Relaxed structures: amorphous SiO2/HfO2 with an oxide layer of 50% La and 50% V

Each slab has the added oxide between SiO2 below and HfO2 above. Learned potentials melted, quenched and relaxed it. DFT then relaxed only its middle, for up to 12 steps.

A slab (Hf24La4O112Si24V4), relaxed in r2SCAN:
168
Lattice="10.5 0 0 0 10.5 0 0 0 30" pbc="T T F"
O 6.931 1.698 5.269
O 6.355 4.455 5.498
O 7.755 9.486 5.493
O 8.863 3.273 5.617
O 6.727 7.056 5.768
Si 7.271 3.165 5.912
O 9.401 7.14 5.856
Si 6.895 0.259 6.07
O 0.881 2.665 6.106
O 5.298 10.439 6.072
O 4.234 6.1 6.183
Si 8.002 7.991 6.154
Si 5.842 5.8 6.313
O 1.516 6.285 6.321
O 3.029 1.208 6.69
O 3.01 3.944 6.713
Si 10.006 3.238 6.755
Si 2.876 5.554 6.906
Si 10.464 6.344 6.862
Si 2.219 2.569 7.024
O 10.113 4.796 7.2
Si 4.367 0.51 7.276
O 7.133 3.147 7.525
O 7.339 0.576 7.629
O 8.03 8.326 7.739
O 6.109 5.636 7.9
O 9.803 2.257 8.073
O 5.075 1.674 8.178
O 4.183 9.731 8.238
O 10.271 7.116 8.286
Si 6.678 1.872 8.396
O 2.779 5.827 8.506
O 1.797 2.549 8.604
Si 8.895 7.682 8.944
O 5.777 8.01 9.223
Si 0.332 2.507 9.341
Si 6.211 6.465 9.278
O 7.841 6.574 9.629
Si 4.854 9.254 9.599
O 7.326 2.152 9.83
Si 3.368 5.536 10.044
O 10.404 3.828 10.122
O 9.339 8.754 10.06
O 5.003 5.78 10.162
O 5.713 10.436 10.301
O 0.277 1.332 10.506
O 3.718 8.909 10.655
O 2.868 4.233 10.822
O 2.494 6.684 10.879
Si 7.41 2.616 11.351
O 1.172 8.816 11.355
Si 10.078 8.849 11.497
O 7.309 4.206 11.584
La 0.474 5.286 11.634
Si 2.647 8.162 11.579
Si 5.209 0.501 11.754
O 3.732 1.064 11.838
Si 10.121 1.228 11.981
O 6.174 1.855 12.1
O 8.74 2.076 12.12
O 9.609 7.549 12.333
O 9.645 10.202 12.262
La 3.457 3.016 12.905
O 5.071 4.827 12.88
O 5.705 9.999 12.906
V 6.69 4.892 13.14
O 3.116 8.052 13.079
O 0.591 1.71 13.205
O 9.437 5.253 13.347
O 7.233 6.642 13.291
O 1.714 4.795 13.565
Si 8.871 6.716 13.566
O 7.064 3.761 14.304
La 5.002 8.122 14.34
La 6.875 0.88 14.432
O 4.984 2.275 14.644
Si 0.851 1.693 14.859
O 2.43 1.309 14.983
O 9.203 7.448 14.956
O 7.235 9.137 14.955
V 1.641 4.682 15.271
O 5.481 5.753 15.311
O 0.618 3.212 15.383
O 3.176 4.157 15.492
O 5.003 10.397 15.508
O 10.38 0.72 15.694
Hf 5.443 3.815 15.938
Si 8.143 8.226 15.931
O 1.332 6.283 16.03
V 3.832 0.95 16.131
O 4.252 7.982 16.668
O 7.303 7.197 16.801
O 8.894 9.26 16.937
O 4.378 2.302 17.086
O 7.051 3.566 17.1
O 1.111 9.04 17.069
Hf 5.479 6.564 17.198
V 10.403 10.08 17.169
O 3.27 10.448 17.332
O 4.67 4.751 17.679
Si 1.109 6.213 17.678
O 1.16 4.564 17.75
O 10.261 6.736 18.396
O 2.385 6.865 18.555
Hf 3.597 8.755 18.576
O 10.321 0.275 18.724
O 2.482 2.031 18.956
O 6.029 1.991 19.007
Hf 7.5 3.481 19.043
O 5.391 7.453 18.991
O 9.443 2.738 19.137
Hf 4.281 3.219 19.073
Hf 0.941 3.38 19.357
O 7.942 5.367 19.529
O 2.15 9.465 19.734
O 4.569 10.086 19.814
O 2.818 4.335 19.991
O 5.735 4.371 20.037
O 7.825 10.283 20.183
Hf 9.537 6.452 20.286
Hf 9.318 1.044 20.405
Hf 2.624 0.699 20.466
Hf 6.097 0.693 20.493
O 0.396 4.925 20.482
Hf 6.105 6.293 20.493
Hf 2.318 6.173 20.57
O 0.787 1.817 20.929
O 4.253 1.971 20.957
O 7.712 2.237 20.966
O 4.118 7.025 21.011
O 0.723 7.399 21.015
O 7.769 7.352 21.017
O 9.467 0.845 22.621
O 2.469 0.85 22.624
O 5.971 0.851 22.623
O 2.463 6.099 22.622
O 5.97 6.101 22.619
O 9.472 6.094 22.62
O 2.47 3.375 22.812
O 5.969 3.377 22.81
O 9.469 3.37 22.816
O 2.469 8.625 22.813
O 5.969 8.627 22.811
O 9.47 8.622 22.813
Hf 0.719 2.257 23.105
Hf 4.219 2.26 23.105
Hf 7.718 2.257 23.106
Hf 0.718 7.505 23.106
Hf 4.217 7.511 23.102
Hf 7.718 7.509 23.101
Hf 2.469 4.843 24.204
Hf 5.969 4.844 24.201
Hf 9.469 4.842 24.204
Hf 2.469 10.092 24.205
Hf 5.97 10.094 24.204
Hf 9.469 10.091 24.204
O 0.717 0.882 24.576
O 4.219 0.885 24.576
O 7.719 0.884 24.58
O 0.72 3.692 24.631
O 4.22 3.694 24.63
O 7.716 3.695 24.631
O 0.716 6.133 24.581
O 4.217 6.135 24.572
O 7.718 6.136 24.572
O 0.72 8.941 24.632
O 4.22 8.943 24.632
O 7.718 8.943 24.627

A slab (Hf24La4O112Si24V4), relaxed in r2SCAN:
168
Lattice="10.5 0 0 0 10.5 0 0 0 30" pbc="T T F"
O 0.493 5.216 5.269
O 2.573 7.153 5.457
O 10.473 7.84 5.712
O 10.097 2.412 5.872
Si 1.056 6.641 5.894
O 5.292 7.533 5.976
O 3.752 9.564 6.009
O 7.954 8.522 6.122
Si 0.107 3.94 6.261
O 7.368 5.939 6.337
Si 3.743 7.962 6.309
O 5.491 1.182 6.475
Si 6.806 7.455 6.592
O 10.063 10.273 6.599
O 2.925 1.389 6.748
Si 9.496 8.738 6.664
Si 4.159 0.345 6.901
O 8.011 1.134 7.009
Si 9.605 1.288 6.981
O 1.523 3.655 6.965
O 6.892 3.44 7.129
O 9.396 4.462 7.199
Si 6.64 1.864 7.406
Si 7.82 4.749 7.362
O 1.114 6.364 7.487
Si 2.595 2.684 7.638
O 3.295 7.754 7.873
O 3.906 3.559 7.958
O 6.683 7.696 8.204
O 9.544 8.254 8.225
O 5.128 5.672 8.426
O 4.412 10.347 8.437
O 10.08 1.79 8.475
Si 2.109 6.927 8.618
O 7.615 5.301 8.88
O 6.284 1.548 8.972
O 2.072 2.208 9.075
Si 4.027 4.717 9.079
Si 6.416 6.373 9.088
O 2.699 5.612 9.338
Si 5.28 0.476 9.643
O 1.224 7.838 9.621
Si 0.674 1.754 9.746
Si 10.102 7.986 9.687
O 1.167 0.352 10.432
O 9.502 6.639 10.373
O 6.053 9.836 10.533
O 4.463 4.271 10.578
O 6.034 6.78 10.574
O 9.514 9.192 10.595
O 4.312 1.252 10.661
O 0.191 2.747 10.942
Si 9.309 6.352 11.962
Si 1.552 10.351 11.952
Si 6.248 6.655 12.144
Si 6.253 9.652 12.128
Si 4.161 4.439 12.18
O 2.14 8.893 12.227
Si 9.432 9.281 12.214
Si 4.15 1.373 12.258
O 8.382 2.774 12.293
Si 9.884 3.311 12.26
O 10.026 4.955 12.276
O 7.764 6.276 12.414
O 7.863 9.805 12.523
O 2.639 0.908 12.625
O 2.862 5.213 12.644
O 0.023 10.409 12.645
O 4.389 2.902 12.728
O 9.791 7.757 12.708
O 5.83 8.161 12.691
O 5.374 5.468 12.836
O 5.381 0.358 12.854
O 10.485 2.775 13.719
La 2.365 7.196 13.79
La 8.164 1.357 14.074
O 0.384 6.375 14.581
O 9.309 10.045 14.979
O 8.335 5.75 15.087
O 2.499 3.058 15.21
O 5.33 3.365 15.324
Hf 0.463 2.72 15.653
O 6.616 0.38 15.783
V 9.827 5.986 15.771
La 5.822 5.653 15.866
O 3.759 6.815 15.863
O 1.593 8.497 15.884
O 9.113 2.1 16.116
V 3.902 2.97 16.137
O 4.325 9.31 16.249
O 6.814 8.07 16.367
Hf 0.001 9.629 16.387
O 0.08 4.527 16.457
V 5.943 9.552 16.532
O 1.072 0.962 16.574
O 9.579 7.504 16.791
O 7.723 4.378 17.003
O 3.872 1.522 17.053
O 3.801 4.34 17.213
Hf 2.937 7.979 17.264
La 7.848 1.415 17.931
O 9.033 9.728 17.922
Hf 8.112 7.836 18.123
O 6.328 9.864 18.241
Hf 2.399 0.815 18.339
O 6.516 6.261 18.29
O 1.331 6.485 18.29
O 1.132 9.676 18.31
O 6.274 3.162 18.436
O 1.597 2.909 18.487
V 7.661 4.596 18.601
Hf 2.487 4.873 18.66
O 3.777 6.662 18.687
O 3.599 9.531 18.7
O 8.889 6.006 18.862
O 8.919 3.517 19.163
O 9.399 1.127 19.716
O 3.919 1.325 19.727
Hf 10.346 9.831 19.83
Hf 0.132 2.725 19.919
Hf 5.265 6.292 19.905
Hf 0.074 6.603 19.896
O 9.134 8.18 19.907
Hf 5.124 10.045 19.899
Hf 5.141 2.867 19.991
O 3.903 4.514 20.051
O 1.306 1.027 20.326
O 1.005 4.714 20.32
O 6.016 8.157 20.344
O 6.383 1.141 20.387
O 6.526 4.685 20.406
O 1.145 8.182 20.485
O 5.237 2.9 22.047
O 10.488 2.894 22.037
O 5.236 6.396 22.048
O 10.485 6.394 22.038
O 5.236 9.896 22.045
O 10.487 9.893 22.041
O 2.518 2.891 22.241
O 7.767 2.892 22.232
O 2.517 6.394 22.243
O 7.763 6.39 22.239
O 2.516 9.893 22.244
O 7.766 9.892 22.231
Hf 1.404 1.142 22.526
Hf 6.651 1.142 22.522
Hf 1.404 4.642 22.523
Hf 6.649 4.64 22.53
Hf 1.403 8.142 22.526
Hf 6.651 8.142 22.525
Hf 3.989 2.892 23.634
Hf 9.239 2.89 23.622
Hf 3.989 6.393 23.634
Hf 9.24 6.389 23.624
Hf 3.99 9.892 23.633
Hf 9.237 9.89 23.623
O 0.035 1.145 23.997
O 5.287 1.146 23.999
O 8.093 1.14 24.046
O 0.035 4.64 23.994
O 5.286 4.643 24.009
O 0.036 8.139 23.997
O 5.288 8.145 24.003
O 8.095 8.143 24.047
O 2.844 1.143 24.058
O 2.843 4.643 24.053
O 8.094 4.638 24.052
O 2.845 8.143 24.057

A slab (Hf24La4O112Si24V4), relaxed in r2SCAN:
168
Lattice="10.5 0 0 0 10.5 0 0 0 30" pbc="T T F"
O 1.396 0.926 5.441
O 4.021 1.155 5.482
O 2.792 8.955 5.487
O 6.609 2.054 5.636
O 0.823 3.657 5.746
Si 2.76 0.124 5.901
O 9.337 1.757 5.888
O 4.261 6.503 5.938
O 4.731 3.863 6.011
Si 0.438 2.083 6.131
Si 5.057 2.26 6.169
O 1.676 6.366 6.335
Si 2.963 7.455 6.318
O 9.622 5.495 6.547
Si 7.914 2.068 6.641
Si 0.707 5.04 6.685
Si 5.08 5.308 6.736
O 6.716 5.609 6.749
O 8.079 3.522 7.345
Si 8.201 5.135 7.318
O 2.84 0.066 7.52
O 0.707 1.94 7.713
O 7.493 1.018 7.832
O 5.08 1.998 7.782
O 3.342 8.028 7.795
O 5.368 9.921 8.095
O 1.086 4.467 8.197
O 4.499 5.243 8.265
Si 3.788 9.513 8.289
Si 6.01 0.874 8.511
O 8.447 5.785 8.775
Si 0.792 3.009 8.916
O 2.158 2.458 9.668
Si 4.273 5.863 9.813
O 3.098 9.821 9.751
O 10.054 2.949 9.909
O 5.849 1.123 10.075
O 0.44 8.953 10.09
Si 9.155 5.807 10.244
O 2.839 5.26 10.259
O 4.222 7.473 10.257
O 0.252 5.478 10.544
O 8.856 7.306 10.678
Si 1.769 9.662 10.671
O 5.417 5.399 10.847
O 7.988 2.038 11.045
O 8.463 4.636 11.139
Si 9.648 8.642 11.105
Si 2.285 2.016 11.234
Si 9.097 3.153 11.19
O 1.327 0.636 11.345
Si 1.627 4.988 11.275
O 8.782 9.947 11.285
Si 6.45 1.848 11.383
Si 3.896 8.212 11.702
O 5.761 3.203 11.834
O 2.339 8.678 11.825
O 1.751 3.444 11.862
O 3.633 1.462 11.953
O 4.747 9.518 12.056
Si 5.506 4.708 12.327
O 9.834 2.791 12.594
O 1.759 5.916 12.597
O 10.251 8.372 12.608
O 6.207 0.918 12.677
Si 4.623 0.436 12.842
O 4.085 7.201 12.949
La 9.747 0.16 13.244
O 4.058 4.702 13.162
O 6.603 5.292 13.319
Si 3.152 6.004 13.494
Si 9.496 3.134 14.191
O 4.427 0.544 14.407
O 7.88 2.924 14.364
O 9.598 4.753 14.369
La 0.091 7.129 14.488
O 7.885 9.989 14.755
O 2.404 6.339 14.883
O 10.253 1.947 14.973
Hf 7.57 4.95 15.069
O 8.067 7.022 15.159
O 0.171 9.698 15.181
La 6.332 1.364 15.476
O 5.789 3.913 15.698
V 7.714 8.643 15.816
O 4.24 5.978 16.355
O 6.206 8.856 16.451
O 0.677 6.295 16.649
Hf 10.142 0.444 16.68
O 3.09 3.448 16.805
O 8.349 4.291 16.789
V 4.517 4.39 16.782
V 2.317 6.38 16.848
O 8.441 1.386 17.036
O 8.933 8.909 17.023
O 2.623 7.983 17.296
O 0.461 2.089 17.688
O 5.683 2.205 17.741
Hf 8.977 3.079 18.159
O 2.508 5.413 18.326
O 4.984 4.755 18.461
Hf 1.825 3.314 18.635
O 7.436 6.938 18.616
O 0.182 10.048 18.606
O 0.025 4.312 18.828
La 5.282 8.399 18.761
O 3.448 10.171 18.82
O 7.267 9.649 18.932
Hf 8.851 8.282 19.135
Hf 1.885 8.745 19.116
V 5.602 3.062 19.168
O 7.232 3.792 19.16
O 0.305 7.425 19.267
O 3.708 2.779 19.427
O 8.854 1.645 19.868
O 3.092 7.444 19.937
O 1.642 1.848 20.155
Hf 3.792 5.6 20.278
Hf 7.186 5.681 20.275
Hf 7.223 0.401 20.407
Hf 0.068 0.656 20.357
Hf 3.642 0.858 20.364
O 5.675 1.753 20.375
Hf 10.493 5.668 20.376
O 5.484 6.793 20.388
O 1.897 4.678 20.734
O 8.81 6.94 20.672
O 8.983 9.692 20.822
O 1.799 9.84 20.835
O 5.354 9.852 20.803
O 5.415 4.356 20.857
O 8.935 4.476 20.873
O 0.151 0.406 22.464
O 3.661 0.406 22.466
O 7.151 0.406 22.467
O 0.155 5.657 22.464
O 3.659 5.655 22.465
O 7.153 5.656 22.465
O 0.155 3.126 22.653
O 3.657 3.125 22.655
O 7.16 3.126 22.657
O 0.151 8.377 22.668
O 3.655 8.376 22.665
O 7.149 8.375 22.666
Hf 1.907 4.24 22.942
Hf 5.408 4.243 22.942
Hf 8.907 4.241 22.944
Hf 1.903 9.488 22.949
Hf 5.403 9.493 22.954
Hf 8.9 9.489 22.951
Hf 0.153 1.653 24.047
Hf 3.655 1.654 24.049
Hf 7.155 1.655 24.051
Hf 0.152 6.9 24.054
Hf 3.654 6.901 24.054
Hf 7.15 6.9 24.055
O 1.903 0.354 24.421
O 5.404 0.358 24.43
O 8.901 0.355 24.423
O 1.903 5.601 24.42
O 5.404 5.603 24.424
O 8.904 5.603 24.422
O 1.904 2.796 24.467
O 5.406 2.8 24.468
O 8.908 2.799 24.473
O 1.903 8.044 24.476
O 5.4 8.047 24.483
O 8.899 8.044 24.478

A slab (Hf24La4O112Si24V4), relaxed in r2SCAN:
168
Lattice="10.5 0 0 0 10.5 0 0 0 30" pbc="T T F"
O 1.267 0.123 5.402
O 0.49 7.967 5.507
O 6.557 0.323 5.597
O 2.345 2.781 5.574
O 9.202 10.196 5.643
O 3.813 0.568 5.714
O 9.549 5.747 5.895
Si 2.338 1.19 6.032
O 5.148 8.707 6.003
Si 0.176 9.542 5.974
O 1.743 5.409 6.06
O 7.135 4.186 6.22
O 4.388 4.452 6.287
Si 0.481 6.482 6.293
O 7.004 6.656 6.316
Si 5.132 10.328 6.26
Si 2.765 4.144 6.429
Si 7.849 10.387 6.528
Si 8.097 5.47 6.596
Si 6.256 7.944 6.935
Si 5.749 4.013 7.111
O 7.51 8.94 7.199
O 1.971 1.234 7.615
O 0.181 9.492 7.589
O 5.652 2.505 7.665
O 7.8 0.941 7.789
O 5.297 0.058 7.885
O 0.517 6.892 7.867
O 2.685 3.723 8
O 8.501 5.274 8.171
O 5.387 7.601 8.265
Si 6.307 1.23 8.437
O 5.978 4.854 8.501
Si 2.272 2.344 8.745
Si 0.326 8.301 8.657
Si 7.364 5.132 9.301
O 0.896 2.633 9.553
O 9.501 8.434 9.62
O 1.612 8.575 9.602
O 3.42 1.95 9.823
Si 5.655 7.321 9.853
O 6.29 1.399 10.023
O 7.046 6.488 10.09
O 7.856 3.991 10.316
O 5.993 8.718 10.598
O 8.488 0.266 10.712
O 4.505 6.563 10.726
Si 9.277 9.353 10.949
Si 0.824 3.275 11.029
O 0.946 4.893 10.979
Si 1.537 8.812 11.223
Si 7.162 0.972 11.302
Si 3.597 2.527 11.347
O 4.269 4.016 11.256
O 0.224 9.763 11.522
O 9.888 2.909 11.658
Si 8.418 3.523 11.739
O 1.017 7.4 11.835
O 2.866 9.424 11.815
O 2.056 2.687 11.911
Si 4.254 5.494 11.942
O 8.295 8.527 11.978
Si 6.704 8.833 12.056
O 7.43 2.303 12.216
Si 1.247 5.885 12.242
O 4.518 1.707 12.354
O 6.506 10.445 12.374
O 2.809 5.73 12.652
O 8.246 4.654 12.875
O 5.321 5.414 13.168
O 5.858 8.175 13.226
O 0.224 5.472 13.418
La 4.056 10.081 13.555
La 5.699 3.291 14.089
Si 9.382 4.849 14.08
O 2.404 8.58 14.517
O 9.669 3.354 14.601
O 3.675 2.016 14.74
O 8.658 5.806 15.17
La 5.933 6.971 15.172
O 4.941 9.177 15.734
O 5.432 4.713 15.846
O 1.06 1.667 15.931
O 0.922 6.65 15.852
V 2.263 7.657 15.884
V 2.688 2.119 16.099
O 8.831 0.616 16.279
O 3.713 6.673 16.261
Hf 9.672 2.53 16.408
O 7.681 3.312 16.44
O 8.955 8.231 16.445
O 5.964 1.353 16.622
O 2.696 3.678 16.813
Hf 9.63 6.31 16.945
O 10.399 4.391 17.008
O 3.354 0.946 17.183
V 8.535 9.702 17.211
O 1.885 8.633 17.27
Hf 5.02 10.158 17.432
Hf 4.278 4.995 17.489
V 6.661 2.574 17.595
O 6.921 9.481 17.702
O 10.405 2.298 18.39
O 5.223 3.294 18.395
O 8.322 5.916 18.384
Hf 1.168 4.182 18.612
O 9.492 9.878 18.6
O 7.772 2.095 18.743
O 2.679 5.582 18.698
O 5.312 6.042 18.744
La 1.542 0.496 18.83
O 0.322 6.406 18.792
O 3.84 9.075 18.77
Hf 2.136 7.585 19.043
O 2.522 2.745 19.295
O 5.319 0.632 19.475
O 0.974 8.882 19.892
Hf 9.181 5.833 20.127
Hf 4.216 2.385 20.206
Hf 9.257 2.362 20.238
O 0.031 4.18 20.216
O 0.173 0.921 20.602
O 5.864 7.954 20.584
Hf 4.699 9.52 20.572
Hf 9.693 9.601 20.639
Hf 4.958 6.207 20.663
O 3.196 0.648 20.847
O 8.114 4.192 20.795
O 3.286 7.553 20.77
O 8.816 7.724 20.821
O 8.238 0.629 20.866
O 4.271 4.25 20.889
O 1.249 2.474 22.435
O 6.495 2.48 22.44
O 1.24 5.978 22.439
O 6.492 5.974 22.425
O 1.242 9.469 22.441
O 6.495 9.47 22.434
O 3.773 2.473 22.634
O 9.022 2.477 22.629
O 3.766 5.974 22.627
O 9.02 5.977 22.638
O 3.77 9.472 22.628
O 9.021 9.478 22.642
Hf 2.658 0.723 22.92
Hf 7.909 0.727 22.924
Hf 2.656 4.223 22.918
Hf 7.905 4.227 22.919
Hf 2.652 7.724 22.922
Hf 7.908 7.726 22.919
Hf 5.241 2.474 24.023
Hf 10.492 2.476 24.018
Hf 5.243 5.973 24.01
Hf 10.491 5.975 24.026
Hf 5.241 9.471 24.016
Hf 10.493 9.475 24.028
O 1.286 0.725 24.391
O 4.095 0.722 24.447
O 6.534 0.723 24.392
O 1.286 4.227 24.391
O 4.095 4.225 24.444
O 6.535 4.23 24.391
O 9.344 4.224 24.448
O 1.285 7.726 24.401
O 4.094 7.723 24.443
O 6.534 7.72 24.387
O 9.346 0.732 24.452
O 9.343 7.726 24.453

A slab (Hf24La4O112Si24V4), relaxed in r2SCAN:
168
Lattice="10.5 0 0 0 10.5 0 0 0 30" pbc="T T F"
O 7.506 3.908 5.228
O 5.923 6.235 5.418
O 10.264 2.8 5.505
Si 8.931 3.667 6.014
Si 6.281 4.722 5.989
O 3.517 6.931 6.046
O 1.143 0.468 6.135
O 2.437 2.69 6.142
O 4.933 3.802 6.061
O 5.306 8.948 6.059
O 9.44 5.187 6.324
Si 5.055 7.336 6.283
O 4.754 1.205 6.353
Si 0.943 2.064 6.42
O 1.452 8.335 6.541
Si 3.985 2.627 6.69
O 1.377 5.684 6.866
Si 2.263 7.018 7.05
Si 4.836 10.209 7.018
Si 1.723 9.815 7.12
O 8.547 2.899 7.397
O 3.308 9.922 7.445
O 6.855 5.044 7.478
Si 10.419 5.594 7.545
O 5.298 7.05 7.87
O 0.447 2.175 7.99
O 3.798 2.827 8.294
O 10.167 6.987 8.322
O 5.816 10.239 8.324
Si 6.586 6.3 8.463
O 7.691 7.498 8.527
O 1.031 9.946 8.542
Si 9.658 3 8.575
O 2.628 7.058 8.63
O 10.247 4.505 8.727
Si 9.056 7.502 9.363
Si 4.318 2.675 9.833
O 9.385 9.009 9.796
Si 5.708 0.142 9.891
O 5.663 1.764 9.903
O 9.197 2.337 9.949
O 6.32 6.065 10.019
Si 0.393 9.578 9.95
Si 2.456 7.325 10.21
O 4.856 4.072 10.385
O 1.241 8.341 10.535
O 9.095 6.457 10.609
O 4.282 10.321 10.575
O 3.85 7.898 10.753
O 6.85 9.925 10.803
O 0.295 0.364 10.914
O 3.119 2.263 10.852
Si 10.054 1.781 11.209
Si 5.702 5.153 11.182
O 2.22 6.039 11.181
O 0.69 2.869 11.561
Si 3.963 9.206 11.709
O 7.043 4.801 12.036
Si 2.205 2.726 12.117
V 8.22 6.173 12.111
O 4.704 5.814 12.245
Si 6.805 9.247 12.304
O 9.005 1.606 12.4
O 7.561 7.805 12.415
Si 3.112 5.646 12.483
O 2.676 9.485 12.565
O 2.773 4.102 12.742
O 5.256 9.018 12.675
O 9.223 5.652 13.193
O 2.125 1.737 13.4
O 7.399 10.308 13.378
Si 8.627 0.808 13.751
O 2.894 6.529 13.846
O 9.863 0.028 14.424
O 10.156 7.742 14.381
La 1.439 9.375 14.378
O 8.209 1.855 14.931
O 4.125 1.149 14.976
Si 2.65 1.775 14.979
La 5.894 2.533 15.258
V 3.87 6.953 15.328
O 5.679 4.71 15.426
O 5.499 7.196 15.477
O 2.735 3.309 15.578
O 1.543 0.9 15.772
O 3.187 8.426 15.829
V 9.896 7.169 15.892
O 0.481 5.816 16.016
O 8.269 6.622 16.145
La 9.815 1.186 16.577
O 3.449 5.936 16.628
Hf 1.835 4.605 16.756
Hf 6.574 5.775 16.813
O 0.017 8.5 16.854
O 0.417 3.211 17.338
O 7.489 4.136 17.283
O 7.397 1.369 17.368
O 5.193 2.763 17.591
O 6.206 7.566 18.048
V 7.013 2.746 18.224
La 3.846 8.538 18.232
O 1.821 7.216 18.597
O 5.575 5.156 18.68
O 9.165 10.225 18.712
O 2.347 4.457 18.77
O 1.907 9.976 18.775
O 5.632 10.11 18.841
O 9.306 5.184 18.95
O 9.007 7.73 18.951
Hf 0.35 8.576 19.002
Hf 4.251 3.607 19.141
Hf 7.346 8.868 19.088
Hf 10.414 3.631 19.247
O 8.717 2.476 19.341
O 3.589 1.847 19.906
O 6.081 2.588 19.898
O 0.547 1.906 20.22
O 3.912 7.198 20.212
Hf 2.112 6.119 20.309
Hf 2.098 0.585 20.405
Hf 5.407 0.749 20.426
Hf 9.256 0.803 20.399
Hf 5.674 6.163 20.443
Hf 8.97 6.34 20.464
O 0.402 7.273 20.637
O 7.138 7.619 20.601
O 7.388 10.354 20.777
O 0.563 4.691 20.886
O 4.014 4.715 20.879
O 7.374 5.031 20.948
O 0.295 9.94 20.866
O 3.828 10.026 20.943
O 2.127 5.972 22.537
O 5.625 5.976 22.536
O 9.131 5.973 22.54
O 2.128 0.725 22.553
O 5.629 0.729 22.553
O 9.129 0.724 22.554
O 2.128 3.443 22.737
O 5.63 3.448 22.74
O 9.132 3.443 22.735
O 2.127 8.698 22.744
O 5.63 8.701 22.747
O 9.128 8.697 22.744
Hf 0.38 4.56 23.019
Hf 3.878 4.559 23.018
Hf 7.382 4.559 23.016
Hf 0.378 9.812 23.036
Hf 3.878 9.812 23.035
Hf 7.38 9.813 23.037
Hf 2.129 1.975 24.135
Hf 5.63 1.977 24.135
Hf 9.131 1.977 24.134
Hf 2.127 7.218 24.126
Hf 5.628 7.219 24.126
Hf 9.128 7.221 24.127
O 0.382 0.678 24.512
O 3.88 0.677 24.51
O 7.38 0.68 24.512
O 7.382 3.122 24.55
O 0.381 5.923 24.495
O 3.877 5.922 24.494
O 7.377 5.925 24.49
O 0.379 3.122 24.553
O 3.878 3.12 24.551
O 0.376 8.365 24.557
O 3.877 8.363 24.555
O 7.379 8.365 24.559
